Relaxed structures from a DFT study of these cases:
- an O vacancy with added H near the interface of amorphous SiO2 on amorphous InGaZnO4 (model 2)
- an O vacancy near the interface of amorphous SiO2 on amorphous InGaZnO4 (model 2)

They can include metastable forms and reference structures, such as a clean host or a free molecule. Learned potentials proposed many of the starting structures, and made any amorphous part.

A periodic cell (Ga20HIn20O149Si35Zn20, charge +3), relaxed in r2SCAN:
245
Lattice="11 0 0 0 11 0 0 0 26.7144" pbc="T T T"
O 4.724 3.194 0.007
In 0.071 9.142 0.038
O 6.902 1.475 0.212
O 3.448 9.046 0.227
Zn 8.897 1.008 0.298
Zn 10.505 3.329 0.479
O 7.252 3.999 0.544
Zn 5.633 0.211 0.749
O 6.669 6.972 0.807
O 6.664 9.583 0.831
O 9.589 10.319 1.052
Ga 2.441 10.495 1.237
Zn 0.371 5.965 1.31
O 9.515 6.556 1.506
Zn 2.822 7.624 1.468
Zn 2.233 2.545 1.646
O 3.968 6.085 1.63
O 4.121 0.123 1.81
O 9.33 2.397 1.759
O 0.829 4.06 1.792
O 1.27 9.109 1.882
O 1.474 0.85 2.183
In 8.109 9.587 2.412
Zn 10.481 0.867 2.554
In 7.752 3.529 2.64
In 5.634 6.791 2.629
O 1.477 6.677 2.814
O 3.171 3.182 3.167
In 2.946 5.229 3.227
Ga 9.113 6.598 3.316
O 4.088 8.479 3.303
O 7.617 7.762 3.414
Ga 4.644 10.212 3.406
O 6.526 2.109 3.511
O 6.574 5.057 3.453
O 8.934 0.074 3.572
O 9.308 4.742 3.739
Ga 0.942 8.335 3.672
O 6.466 10.283 3.732
In 0.177 3.771 3.786
Zn 4.68 2.353 4.031
Zn 1.882 0.89 4.273
O 0.136 1.832 4.3
O 4.425 6.161 4.439
O 10.391 7.421 4.388
O 3.837 0.497 4.481
Ga 7.326 0.813 4.563
O 0.821 10.06 4.584
O 1.572 4.757 5.129
Zn 10.075 0.115 5.2
Ga 5.827 5.069 5.191
Zn 6.936 8.666 5.176
H 9.314 5.137 5.321
Ga 3.776 7.732 5.271
O 1.903 7.887 5.331
O 4.611 3.63 5.644
O 8.678 1.414 5.741
O 5.048 9.031 5.839
In 0.439 6.478 6.138
O 6.584 6.714 6.076
O 8.373 9.596 6.086
O 6.229 0.939 6.247
O 2.377 1.876 6.245
Ga 2.802 3.691 6.177
O 7.188 4.154 6.292
O 9.56 5.28 6.282
Ga 1.15 9.597 6.421
In 4.343 0.057 6.516
In 9.096 3.121 6.745
O 0.024 0.056 6.935
O 3.87 6.771 6.946
Zn 6.142 2.714 7.229
Ga 7.732 5.791 7.184
O 2.733 9.921 7.259
Zn 7.848 0.316 7.398
Ga 0.954 1.529 7.429
Zn 5.476 7.732 7.439
O 0.012 8.381 7.37
O 10.977 3.113 7.539
Ga 9.152 8.799 7.535
O 2.737 4.185 7.967
O 8.665 7.12 8.089
O 1.054 6.139 8.163
O 7.991 2.201 8.274
Ga 3.006 6.117 8.384
O 4.485 0.641 8.575
O 8.397 9.972 8.782
Zn 3.418 2.518 8.879
O 5.397 3.13 8.938
Zn 0.743 4.325 8.851
O 7.239 5.274 8.925
O 5.481 8.782 8.956
O 1.731 1.488 9.083
Ga 0.67 7.872 9.249
In 3.585 9.738 9.19
O 2.582 7.761 9.524
O 4.27 5.861 9.749
Ga 8.795 6.12 9.79
Ga 5.721 4.702 9.857
Ga 8.621 2.668 9.958
O 0.488 9.614 10.018
O 9.995 1.46 10.124
Zn 9.758 10.529 10.114
O 9.418 4.356 10.272
O 10.363 7.092 10.253
In 5.355 1.386 10.431
In 6.948 8.914 10.41
Ga 0.714 1.916 10.54
O 3.742 2.632 10.843
O 1.073 3.785 10.767
O 7.88 7.083 11.091
O 3.46 10.558 11.065
O 7.342 2.092 11.168
Ga 3.745 7.054 11.172
O 6.044 10.625 11.307
O 8.662 9.708 11.576
Ga 2.769 3.864 11.685
O 5.995 4.732 11.668
O 5.348 7.894 11.846
In 1.554 10.071 11.751
Zn 10.522 4.633 11.951
O 0.934 1.078 12.122
O 3.054 5.626 12.216
In 9.664 7.917 12.247
O 2.723 8.211 12.28
In 7.5 0.305 12.601
Zn 6.933 3.381 12.702
O 10.797 6.272 12.839
In 6.724 6.378 12.76
In 4.357 9.638 12.803
Zn 1.471 7.013 13.205
O 0.317 9.032 13.284
O 2.548 3.388 13.434
O 6.112 1.89 13.53
O 8.09 4.726 13.54
O 10.334 3.443 13.61
O 8.998 0.713 13.837
O 8.174 7.557 13.795
O 2.459 10.438 13.799
In 0.917 2.07 13.932
O 5.688 10.503 14.132
In 3.454 5.026 14.298
O 5.269 6.186 14.357
Si 1.142 9.819 14.487
Si 9.174 4.078 14.597
Si 5.595 1.002 14.795
O 0.174 0.043 14.979
O 2.172 6.47 15.088
Si 9.527 10.962 15.139
O 4.116 1.44 15.286
Si 8.17 8.078 15.336
O 8.963 9.472 15.293
O 8.295 2.994 15.42
O 4.027 8.208 15.571
Si 5.296 7.195 15.669
O 6.598 8.108 15.748
O 1.623 2.437 15.762
O 9.855 4.984 15.772
O 1.427 8.875 15.751
O 6.597 1.133 16.066
Si 2.531 7.743 16.059
Si 3.142 2.357 16.184
O 3.875 3.92 16.157
O 9.193 0.757 16.492
Si 7.994 1.835 16.503
O 8.871 7.213 16.481
O 5.076 6.172 16.905
Si 9.38 5.815 17.091
Si 4.638 4.708 17.425
O 2.577 7.527 17.641
O 3.142 1.918 17.723
O 5.897 3.851 17.872
O 8.195 5.059 17.892
O 7.99 2.409 18.005
O 10.517 6.15 18.191
O 0.724 0.744 18.465
Si 7.388 3.809 18.512
O 3.603 4.825 18.633
Si 1.991 1.74 18.839
Si 2.56 7.912 19.216
O 1.357 3.153 19.3
O 9.831 9.752 19.329
O 2.972 9.444 19.514
Si 10.831 0.023 19.623
Si 10.832 6.538 19.739
O 1.099 7.531 19.767
O 2.858 1.067 20.038
O 3.615 7.021 20.034
O 7.359 3.82 20.123
Si 3.772 5.429 20.137
O 9.897 1.107 20.418
O 0.117 5.146 20.544
O 9.67 7.399 20.498
Si 2.531 10.585 20.585
Si 1.241 3.982 20.681
O 5.241 5.206 20.694
Si 9.262 8.958 20.668
O 0.933 10.485 20.702
O 2.651 4.704 21.041
O 7.67 9.009 21.057
Si 6.482 4.436 21.332
Si 9.364 0.558 21.851
O 0.959 2.888 21.852
O 9.787 9.945 21.916
O 7.743 0.509 21.99
O 3.17 10.467 22.047
O 7.36 5.499 22.154
O 5.877 3.277 22.288
Si 7.213 9.982 22.297
O 5.625 9.843 22.437
O 10.016 1.482 23.008
Si 4.374 10.618 23.08
Si 0.433 2.237 23.209
O 4.867 1.116 23.43
O 9.569 4.928 23.425
O 8.843 7.364 23.427
Si 8.224 5.856 23.451
Si 5.297 2.648 23.628
O 7.81 9.689 23.807
O 1.369 1.184 24.059
O 3.931 3.366 24.218
O 0.421 3.42 24.323
O 0.886 5.988 24.327
Si 8.851 8.625 24.427
Si 10.738 4.855 24.501
O 3.853 9.978 24.482
O 6.434 2.848 24.793
O 7.413 5.619 24.809
O 3.12 7.398 24.862
O 10.299 9.119 24.898
Si 2.022 6.356 25.415
Si 3.936 8.687 25.432
O 5.513 8.301 25.485
Si 1.175 1.221 25.667
Si 3.434 3.517 25.736
O 2.7 4.944 25.942
O 8.155 8.132 25.875
O 10.176 4.894 26.065
O 10.707 1.646 26.233
O 2.333 2.341 26.285
O 1.518 10.77 26.319
Si 6.338 2.948 26.399
In 8.258 5.812 26.632
Si 6.682 8.277 26.564
O 1.258 7.099 26.674

A periodic cell (Ga20HIn20O149Si35Zn20, charge +3), relaxed in r2SCAN:
245
Lattice="11 0 0 0 11 0 0 0 26.7144" pbc="T T T"
In 0.12 9.075 0.006
O 6.994 1.39 0.119
O 3.478 8.969 0.216
Zn 8.965 0.913 0.428
Zn 10.581 3.306 0.447
O 7.298 3.93 0.373
O 6.758 6.93 0.763
O 6.788 9.549 0.894
Zn 5.807 0.26 0.98
H 8.306 3.125 1.052
O 9.689 10.267 1.229
Ga 2.549 10.414 1.184
Zn 0.411 5.939 1.315
O 9.553 6.487 1.525
Zn 2.881 7.578 1.477
Zn 2.238 2.526 1.628
O 9.036 2.641 1.599
O 4.088 6.094 1.682
O 0.827 4.014 1.765
O 1.219 9.12 1.827
O 4.218 10.977 1.84
O 1.67 0.77 2.16
In 8.127 9.435 2.53
In 5.879 6.486 2.58
Zn 10.869 0.118 2.677
O 1.557 6.656 2.798
O 3.14 3.221 3.15
O 6.413 1.845 3.342
In 3.039 5.269 3.306
In 7.929 3.296 3.407
Ga 9.233 6.513 3.365
O 7.648 7.585 3.458
O 3.418 8.686 3.533
Ga 4.513 10.152 3.505
O 6.533 4.822 3.617
Ga 1.142 8.332 3.684
O 8.847 10.97 3.701
In 0.293 3.74 3.792
O 6.363 10.06 3.778
O 9.453 4.711 3.852
Zn 4.691 2.425 3.984
O 0.182 1.749 4.081
Zn 1.963 0.922 4.307
O 10.458 7.458 4.35
O 4.519 6.354 4.399
O 3.89 0.585 4.518
O 0.813 10.093 4.465
Ga 7.211 0.663 4.568
O 8.573 2.101 5.107
O 1.574 4.793 5.13
Zn 9.975 0.582 5.184
Ga 5.742 5.179 5.327
Ga 3.653 7.8 5.341
Zn 6.85 8.645 5.265
O 1.769 7.898 5.51
O 4.529 3.704 5.584
O 4.922 9.093 5.901
O 6.559 6.821 6.138
O 6.279 0.962 6.248
O 2.3 1.912 6.213
Ga 2.754 3.723 6.199
In 0.254 6.489 6.174
O 8.159 9.756 6.218
O 7.072 4.281 6.372
Ga 0.996 9.644 6.359
In 4.286 0.109 6.531
In 9.085 3.384 6.655
O 9.506 5.451 6.747
O 10.889 0.177 6.812
O 3.869 6.716 6.926
Ga 7.751 5.926 7.246
O 2.56 10.066 7.246
Zn 6.179 2.774 7.256
Ga 0.911 1.566 7.445
O 10.86 8.474 7.408
O 10.95 3.147 7.516
Zn 5.405 7.76 7.506
Zn 7.631 0.312 7.57
Ga 9.039 8.936 7.614
O 2.737 4.201 7.968
O 8.061 2.215 8.123
O 1.023 6.178 8.185
O 8.288 7.415 8.296
Ga 2.95 6.094 8.368
O 4.473 0.677 8.546
Zn 3.383 2.577 8.881
Zn 0.362 4.468 8.92
O 8.335 10.104 8.911
O 5.406 3.132 8.961
O 7.264 5.248 8.969
O 5.401 8.857 8.985
O 1.726 1.466 9.072
Ga 0.641 7.911 9.229
In 3.482 9.797 9.156
O 2.561 7.805 9.488
O 4.265 5.896 9.718
Ga 8.75 6.18 9.798
Ga 8.63 2.689 9.852
Ga 5.709 4.723 9.863
O 0.479 9.647 10.031
O 10.006 1.502 10.103
O 9.516 4.382 10.136
O 10.328 7.122 10.222
Zn 9.763 10.577 10.198
In 5.302 1.391 10.449
In 6.942 8.909 10.386
Ga 0.729 1.955 10.525
O 3.706 2.662 10.835
O 1.062 3.815 10.768
O 3.46 10.63 11.042
O 7.354 2.13 11.084
Ga 3.748 7.096 11.13
O 7.874 7.091 11.152
O 6.05 10.646 11.3
O 8.661 9.709 11.613
Ga 2.754 3.919 11.67
O 5.952 4.753 11.681
O 5.351 7.912 11.835
In 1.56 10.106 11.755
Zn 10.544 4.642 11.944
O 0.918 1.104 12.109
O 3.05 5.679 12.199
O 2.734 8.262 12.236
In 9.65 7.925 12.275
In 7.514 0.33 12.575
Zn 6.943 3.392 12.644
O 10.814 6.292 12.804
In 6.706 6.391 12.783
In 4.375 9.672 12.761
Zn 1.485 7.053 13.169
O 0.335 9.034 13.292
O 2.544 3.432 13.418
O 6.123 1.898 13.481
O 8.099 4.732 13.49
O 10.342 3.468 13.596
O 9.007 0.747 13.816
O 8.179 7.539 13.835
O 2.464 10.463 13.79
In 0.926 2.095 13.916
O 5.679 10.522 14.121
In 3.454 5.059 14.286
O 5.269 6.212 14.38
Si 1.153 9.84 14.488
Si 9.171 4.102 14.57
Si 5.598 1.027 14.763
O 0.176 0.064 14.962
O 2.169 6.513 15.05
Si 9.53 10.987 15.116
O 4.127 1.491 15.254
O 8.954 9.502 15.27
O 8.295 3.022 15.395
Si 8.177 8.1 15.358
O 4.033 8.23 15.599
O 1.624 2.453 15.749
O 9.834 5.029 15.738
Si 5.299 7.218 15.696
O 6.606 8.124 15.781
O 1.443 8.915 15.765
O 6.603 1.161 16.032
Si 2.529 7.76 16.052
Si 3.143 2.381 16.172
O 3.856 3.953 16.156
O 9.198 0.784 16.469
Si 7.998 1.86 16.476
O 8.902 7.265 16.514
O 5.076 6.19 16.927
Si 9.378 5.836 17.08
Si 4.634 4.72 17.426
O 2.551 7.481 17.624
O 3.147 1.92 17.705
O 5.895 3.848 17.84
O 8.175 5.084 17.859
O 8 2.43 17.978
O 10.524 6.11 18.187
O 0.734 0.739 18.45
Si 7.384 3.825 18.482
O 3.619 4.814 18.651
Si 2.008 1.725 18.832
Si 2.549 7.889 19.193
O 1.382 3.133 19.318
O 9.84 9.735 19.305
O 2.954 9.428 19.453
Si 10.835 0.011 19.6
Si 10.837 6.509 19.732
O 1.095 7.513 19.761
O 2.878 1.035 20.02
O 3.609 7.019 20.027
O 7.355 3.833 20.091
Si 3.785 5.431 20.15
O 9.897 1.091 20.395
O 0.134 5.125 20.547
O 9.671 7.375 20.479
Si 9.271 8.937 20.642
Si 2.534 10.55 20.551
Si 1.262 3.966 20.695
O 5.26 5.247 20.71
O 0.935 10.473 20.68
O 7.68 8.983 21.032
O 2.671 4.694 21.055
Si 6.495 4.438 21.317
Si 9.361 0.538 21.825
O 0.977 2.877 21.872
O 9.792 9.927 21.891
O 7.739 0.482 21.961
O 3.171 10.372 22.005
O 7.412 5.468 22.139
O 5.859 3.26 22.23
Si 7.223 9.952 22.275
O 5.639 9.785 22.422
O 10.01 1.461 22.984
Si 4.37 10.549 23.041
Si 0.43 2.2 23.211
O 4.824 1.069 23.331
O 9.644 4.945 23.397
Si 8.287 5.858 23.421
O 8.907 7.371 23.397
Si 5.283 2.588 23.553
O 7.832 9.671 23.782
O 1.343 1.132 24.064
O 3.932 3.307 24.181
O 0.407 3.36 24.348
O 0.992 5.918 24.319
Si 8.89 8.627 24.403
O 3.861 9.906 24.448
Si 10.795 4.834 24.487
O 6.438 2.743 24.696
O 7.475 5.637 24.774
O 3.235 7.31 24.879
O 10.33 9.158 24.884
Si 2.116 6.283 25.422
Si 4.004 8.64 25.423
O 5.594 8.34 25.515
Si 1.194 1.164 25.676
Si 3.478 3.435 25.714
O 8.233 8.141 25.867
O 2.781 4.875 25.969
O 10.235 4.887 26.047
O 10.742 1.577 26.323
O 2.351 2.29 26.268
Si 6.386 2.851 26.303
O 1.565 10.711 26.295
In 8.313 5.74 26.61
Si 6.774 8.281 26.579
O 4.774 3.075 26.67
O 1.338 7.033 26.669

A periodic cell (Ga20HIn20O149Si35Zn20, charge +3), relaxed in r2SCAN:
245
Lattice="11 0 0 0 11 0 0 0 26.7144" pbc="T T T"
In 0.092 9.118 0.058
O 6.941 1.447 0.182
O 3.468 9.031 0.24
Zn 8.941 0.948 0.258
Zn 10.559 3.285 0.476
O 7.279 3.962 0.546
Zn 5.67 0.21 0.769
O 6.644 6.958 0.834
O 6.671 9.557 0.874
O 9.606 10.28 1.072
Ga 2.469 10.484 1.25
Zn 0.344 5.939 1.306
O 9.515 6.607 1.521
Zn 2.773 7.604 1.452
O 9.383 2.312 1.72
Zn 2.265 2.542 1.691
O 3.962 6.106 1.691
O 4.148 0.129 1.812
O 0.826 4.045 1.835
O 1.284 9.105 1.895
O 1.513 0.84 2.204
In 8.128 9.543 2.446
Zn 10.514 0.805 2.547
In 7.8 3.386 2.588
In 5.556 6.992 2.657
O 1.432 6.678 2.818
H 5.533 4.491 2.865
O 3.38 3.272 3.018
O 6.304 4.883 3.317
In 2.883 5.25 3.28
Ga 9.105 6.556 3.346
O 4.064 8.525 3.313
O 7.569 7.695 3.437
Ga 4.651 10.243 3.421
O 6.512 2.053 3.471
O 8.939 0.049 3.579
O 9.175 4.686 3.605
Ga 0.926 8.312 3.704
In 0.056 3.772 3.798
O 6.472 10.249 3.761
Zn 4.671 2.325 4.09
Zn 1.859 0.857 4.324
O 0.125 1.821 4.272
O 4.414 6.22 4.447
O 10.356 7.407 4.399
O 3.836 0.506 4.503
Ga 7.329 0.797 4.577
O 0.817 10.037 4.601
O 1.509 4.722 5.097
Zn 10.06 0.149 5.217
Zn 6.922 8.677 5.228
Ga 5.685 5.114 5.327
Ga 3.732 7.74 5.37
O 1.859 7.834 5.376
O 4.498 3.647 5.615
O 8.68 1.507 5.691
O 5.022 9.033 5.876
O 6.577 6.74 6.056
O 8.364 9.662 6.076
O 6.226 0.963 6.238
O 2.312 1.841 6.229
Ga 2.703 3.661 6.196
O 7.084 4.198 6.234
In 0.306 6.434 6.187
Ga 1.117 9.575 6.446
In 4.349 0.049 6.54
O 9.534 5.327 6.534
In 9.117 3.264 6.633
O 10.995 0.043 6.947
O 3.912 6.71 6.975
Ga 7.806 5.837 7.129
Zn 6.188 2.736 7.25
O 2.718 9.893 7.254
Zn 7.891 0.422 7.393
O 10.958 8.373 7.391
Ga 0.915 1.525 7.467
O 10.973 3.111 7.548
Zn 5.505 7.707 7.49
Ga 9.121 8.887 7.557
O 2.742 4.164 7.958
O 8.039 2.296 8.199
O 1.05 6.127 8.198
O 8.417 7.314 8.157
Ga 2.983 6.05 8.391
O 4.469 0.648 8.573
O 8.399 10.097 8.784
Zn 3.395 2.535 8.882
O 5.406 3.128 8.945
Zn 0.412 4.412 8.943
O 7.27 5.25 8.882
O 5.466 8.806 8.967
O 1.742 1.437 9.094
Ga 0.677 7.872 9.25
In 3.563 9.747 9.197
O 2.586 7.758 9.525
O 4.277 5.856 9.744
Ga 8.752 6.173 9.746
Ga 5.745 4.716 9.834
Ga 8.652 2.704 9.894
O 0.497 9.614 10.025
O 10.018 1.495 10.11
Zn 9.784 10.565 10.116
O 9.521 4.397 10.153
O 10.33 7.111 10.211
In 5.358 1.405 10.42
In 6.963 8.938 10.382
Ga 0.745 1.926 10.542
O 3.731 2.63 10.841
O 1.076 3.789 10.789
O 7.38 2.131 11.123
O 7.871 7.097 11.093
O 3.469 10.571 11.072
Ga 3.748 7.068 11.156
O 6.065 10.654 11.29
O 6.017 4.749 11.647
O 8.678 9.72 11.559
Ga 2.78 3.883 11.679
O 5.349 7.909 11.84
In 1.562 10.077 11.758
Zn 10.55 4.64 11.949
O 0.927 1.077 12.125
O 3.067 5.641 12.213
In 9.661 7.928 12.233
O 2.73 8.224 12.277
In 7.528 0.337 12.568
Zn 6.955 3.397 12.673
O 10.809 6.293 12.804
In 6.719 6.397 12.756
In 4.368 9.647 12.8
Zn 1.476 7.037 13.204
O 0.323 9.034 13.293
O 2.559 3.401 13.429
O 6.134 1.901 13.501
O 8.108 4.742 13.518
O 10.348 3.461 13.604
O 9.011 0.73 13.825
O 8.181 7.566 13.794
O 2.465 10.445 13.805
In 0.93 2.081 13.925
O 5.693 10.52 14.123
In 3.457 5.04 14.294
O 5.276 6.194 14.361
Si 1.147 9.828 14.493
Si 9.183 4.097 14.585
Si 5.608 1.022 14.773
O 0.179 0.053 14.979
O 2.172 6.484 15.083
Si 9.532 10.978 15.13
O 4.132 1.471 15.266
Si 8.177 8.092 15.332
O 8.96 9.491 15.287
O 8.303 3.016 15.409
O 4.033 8.215 15.575
Si 5.302 7.203 15.672
O 6.605 8.116 15.748
O 1.631 2.447 15.758
O 9.861 5.006 15.761
O 1.435 8.889 15.761
O 6.606 1.157 16.048
Si 2.535 7.751 16.059
Si 3.151 2.369 16.177
O 3.874 3.938 16.162
O 9.199 0.777 16.481
Si 8.001 1.856 16.491
O 8.885 7.235 16.481
O 5.083 6.183 16.91
Si 9.386 5.832 17.085
Si 4.643 4.719 17.428
O 2.582 7.519 17.639
O 3.15 1.918 17.713
O 5.902 3.859 17.871
O 8.196 5.077 17.881
O 7.999 2.426 17.995
O 10.521 6.152 18.191
O 0.735 0.747 18.472
Si 7.395 3.824 18.505
O 3.617 4.83 18.644
Si 2.008 1.74 18.838
Si 2.568 7.911 19.212
O 1.378 3.152 19.309
O 9.847 9.752 19.341
O 2.977 9.445 19.5
Si 10.845 0.024 19.633
Si 10.842 6.535 19.739
O 1.109 7.529 19.768
O 2.879 1.065 20.032
O 3.625 7.027 20.038
O 7.369 3.838 20.118
Si 3.785 5.437 20.146
O 9.911 1.103 20.434
O 0.13 5.143 20.544
O 9.683 7.395 20.506
Si 2.55 10.582 20.578
Si 1.257 3.983 20.688
O 5.253 5.222 20.712
Si 9.281 8.954 20.678
O 0.952 10.49 20.71
O 2.665 4.71 21.05
O 7.69 9.004 21.075
Si 6.489 4.43 21.336
Si 9.387 0.549 21.869
O 0.975 2.894 21.864
O 9.809 9.936 21.929
O 7.765 0.5 22.017
O 3.198 10.451 22.034
O 7.367 5.466 22.194
O 5.872 3.254 22.267
Si 7.237 9.972 22.319
O 5.65 9.826 22.461
O 10.046 1.47 23.024
Si 4.388 10.6 23.083
Si 0.461 2.23 23.22
O 4.877 1.098 23.437
O 9.579 4.909 23.463
Si 8.231 5.83 23.487
O 8.843 7.341 23.455
Si 5.309 2.631 23.617
O 7.836 9.678 23.829
O 1.41 1.176 24.057
O 3.95 3.352 24.22
O 0.442 3.406 24.343
O 0.906 5.969 24.348
Si 10.756 4.839 24.53
Si 8.862 8.603 24.453
O 3.851 9.959 24.48
O 6.463 2.833 24.767
O 7.428 5.597 24.852
O 3.144 7.378 24.881
O 10.312 9.09 24.922
Si 2.05 6.332 25.428
Si 3.95 8.678 25.441
O 5.532 8.312 25.494
Si 1.215 1.198 25.665
Si 3.46 3.493 25.742
O 8.16 8.117 25.902
O 2.731 4.924 25.958
O 10.203 4.88 26.102
O 10.736 1.611 26.213
O 2.359 2.323 26.294
O 1.546 10.75 26.328
Si 6.371 2.92 26.373
Si 6.686 8.262 26.586
O 4.765 3.171 26.709
In 8.267 5.808 26.675
O 1.279 7.071 26.689

A periodic cell (Ga20HIn20O149Si35Zn20, charge +2, net moment 1 μB), relaxed in r2SCAN:
245
Lattice="11 0 0 0 11 0 0 0 26.7144" pbc="T T T"
In 0.058 9.129 0.044
O 6.892 1.467 0.184
O 3.449 9.045 0.218
Zn 8.891 1.008 0.293
Zn 10.508 3.327 0.486
O 7.244 3.993 0.535
Zn 5.636 0.209 0.757
O 6.662 6.962 0.793
O 6.658 9.575 0.827
O 9.583 10.322 1.036
Ga 2.435 10.499 1.226
Zn 0.377 5.971 1.336
O 9.521 6.575 1.497
Zn 2.83 7.641 1.498
O 3.961 6.087 1.634
O 9.321 2.39 1.745
Zn 2.221 2.556 1.652
O 4.115 0.122 1.802
O 0.825 4.061 1.793
O 1.274 9.114 1.877
O 1.464 0.854 2.162
In 8.118 9.57 2.41
Zn 10.471 0.875 2.548
In 7.751 3.531 2.647
In 5.632 6.786 2.631
O 1.478 6.688 2.832
O 3.184 3.181 3.16
In 2.942 5.227 3.238
Ga 9.113 6.607 3.314
O 4.07 8.482 3.299
O 6.53 5.032 3.449
O 7.595 7.749 3.412
Ga 4.637 10.212 3.401
O 6.526 2.092 3.495
O 8.932 0.067 3.57
O 9.284 4.754 3.742
Ga 0.929 8.348 3.675
O 6.46 10.273 3.727
In 0.165 3.782 3.808
Zn 4.69 2.359 4.021
Zn 1.884 0.881 4.247
O 0.148 1.823 4.3
O 10.381 7.442 4.392
O 3.828 0.502 4.469
O 4.415 6.167 4.454
Ga 7.324 0.801 4.554
O 0.82 10.07 4.588
Zn 10.093 0.139 5.189
O 1.592 4.756 5.15
Ga 5.82 5.071 5.195
Zn 6.923 8.664 5.166
H 9.302 5.155 5.341
Ga 3.766 7.739 5.275
O 1.895 7.906 5.345
O 8.67 1.401 5.743
O 4.619 3.619 5.66
O 5.033 9.042 5.842
In 0.444 6.471 6.132
O 6.58 6.717 6.086
O 8.343 9.593 6.106
O 6.216 0.939 6.244
Ga 2.811 3.684 6.187
O 2.403 1.863 6.287
O 7.182 4.159 6.296
O 9.548 5.294 6.303
Ga 1.143 9.592 6.424
In 4.317 0.08 6.507
In 9.098 3.119 6.726
O 0.015 0.05 6.947
O 3.865 6.789 6.961
Zn 6.132 2.718 7.215
Ga 7.73 5.791 7.191
O 2.72 9.932 7.273
Zn 7.837 0.31 7.384
Ga 0.956 1.517 7.44
Zn 5.481 7.75 7.431
O 0.004 8.381 7.39
Ga 9.144 8.798 7.538
O 10.971 3.096 7.563
O 2.741 4.182 7.985
O 8.643 7.131 8.117
O 1.061 6.145 8.18
O 7.996 2.199 8.27
Ga 3.009 6.116 8.39
O 4.486 0.64 8.582
Zn 0.761 4.321 8.838
O 8.389 9.972 8.796
Zn 3.416 2.505 8.88
O 5.402 3.125 8.941
O 7.24 5.266 8.937
O 5.476 8.774 8.97
O 1.728 1.473 9.103
In 3.587 9.738 9.186
Ga 0.668 7.862 9.252
O 2.586 7.763 9.55
O 4.268 5.854 9.761
Ga 8.791 6.117 9.797
Ga 8.621 2.673 9.946
Ga 5.719 4.698 9.858
O 0.481 9.601 10.037
Zn 9.762 10.531 10.104
O 9.986 1.46 10.154
O 9.404 4.356 10.301
O 10.369 7.078 10.271
In 5.366 1.386 10.416
In 6.963 8.923 10.395
Ga 0.708 1.92 10.547
O 3.749 2.63 10.85
O 1.073 3.787 10.776
O 7.883 7.091 11.099
O 3.461 10.556 11.068
O 7.346 2.094 11.169
Ga 3.739 7.065 11.167
O 6.049 10.626 11.315
O 8.671 9.713 11.584
Ga 2.773 3.866 11.68
O 5.989 4.735 11.677
In 1.558 10.072 11.754
Zn 10.527 4.643 11.949
O 5.346 7.893 11.851
O 0.936 1.079 12.13
O 3.047 5.632 12.217
In 9.669 7.918 12.244
O 2.728 8.216 12.3
In 7.521 0.317 12.585
Zn 6.936 3.385 12.694
In 6.722 6.386 12.755
In 4.371 9.647 12.791
O 10.793 6.272 12.864
Zn 1.471 7.015 13.2
O 0.318 9.038 13.295
O 2.559 3.391 13.434
O 6.136 1.888 13.541
O 10.336 3.443 13.618
O 8.085 4.726 13.556
O 8.176 7.558 13.802
O 2.463 10.447 13.808
O 8.997 0.711 13.855
In 0.926 2.076 13.93
O 5.686 10.499 14.143
In 3.462 5.036 14.285
O 5.275 6.194 14.366
Si 1.148 9.824 14.492
Si 9.176 4.076 14.6
Si 5.606 0.999 14.795
O 0.179 0.045 14.995
O 2.178 6.469 15.095
Si 9.534 10.958 15.15
O 4.128 1.45 15.281
Si 8.174 8.077 15.34
O 8.977 9.465 15.312
O 8.305 2.992 15.435
O 4.032 8.21 15.591
Si 5.302 7.201 15.676
O 1.631 2.444 15.763
O 9.86 4.982 15.777
O 6.602 8.118 15.758
O 1.434 8.879 15.758
O 6.6 1.129 16.076
Si 2.533 7.742 16.062
Si 3.152 2.365 16.175
O 3.886 3.928 16.154
O 9.196 0.75 16.506
Si 7.998 1.829 16.509
O 8.861 7.205 16.49
O 5.094 6.176 16.915
Si 9.384 5.811 17.094
Si 4.647 4.711 17.423
O 2.572 7.519 17.645
O 3.153 1.921 17.715
O 5.902 3.851 17.877
O 8.208 5.05 17.906
O 7.99 2.4 18.014
O 10.525 6.153 18.188
O 0.732 0.742 18.453
Si 7.393 3.802 18.518
O 3.606 4.827 18.627
Si 1.999 1.74 18.826
Si 2.562 7.91 19.217
O 1.364 3.154 19.286
O 9.841 9.747 19.316
O 2.977 9.442 19.509
Si 10.837 0.021 19.611
Si 10.837 6.536 19.738
O 1.104 7.53 19.775
O 2.865 1.067 20.024
O 3.619 7.019 20.035
O 7.363 3.812 20.129
Si 3.776 5.427 20.132
O 9.9 1.106 20.398
O 0.123 5.141 20.537
O 9.673 7.398 20.492
Si 2.538 10.587 20.577
Si 1.246 3.975 20.673
O 5.248 5.205 20.681
Si 9.267 8.959 20.659
O 0.939 10.488 20.691
O 2.656 4.698 21.033
O 7.675 9.012 21.042
Si 6.481 4.43 21.334
Si 9.366 0.562 21.835
O 0.966 2.871 21.831
O 9.793 9.95 21.899
O 7.744 0.51 21.967
O 3.177 10.47 22.036
O 7.353 5.492 22.158
O 5.859 3.269 22.275
Si 7.218 9.984 22.287
O 5.629 9.841 22.421
O 10.014 1.491 22.987
Si 4.379 10.611 23.077
Si 0.436 2.237 23.199
O 4.875 1.107 23.426
O 9.575 4.942 23.407
O 8.824 7.374 23.408
Si 8.224 5.859 23.451
Si 5.29 2.644 23.625
O 7.82 9.7 23.791
O 1.365 1.181 24.045
O 3.92 3.355 24.205
O 0.429 3.431 24.292
O 0.884 5.993 24.326
Si 8.848 8.626 24.424
Si 10.736 4.859 24.494
O 3.851 9.964 24.466
O 6.43 2.858 24.778
O 7.423 5.618 24.81
O 3.116 7.393 24.857
O 10.3 9.107 24.887
Si 2.019 6.355 25.421
Si 3.934 8.679 25.43
O 5.512 8.296 25.473
Si 1.17 1.216 25.658
Si 3.425 3.509 25.727
O 2.7 4.939 25.929
O 8.145 8.137 25.861
O 10.167 4.88 26.048
O 10.702 1.654 26.206
O 2.329 2.335 26.267
O 1.513 10.764 26.303
Si 6.333 2.944 26.39
In 8.26 5.802 26.644
Si 6.676 8.272 26.56
O 4.719 3.19 26.704
O 1.258 7.091 26.679
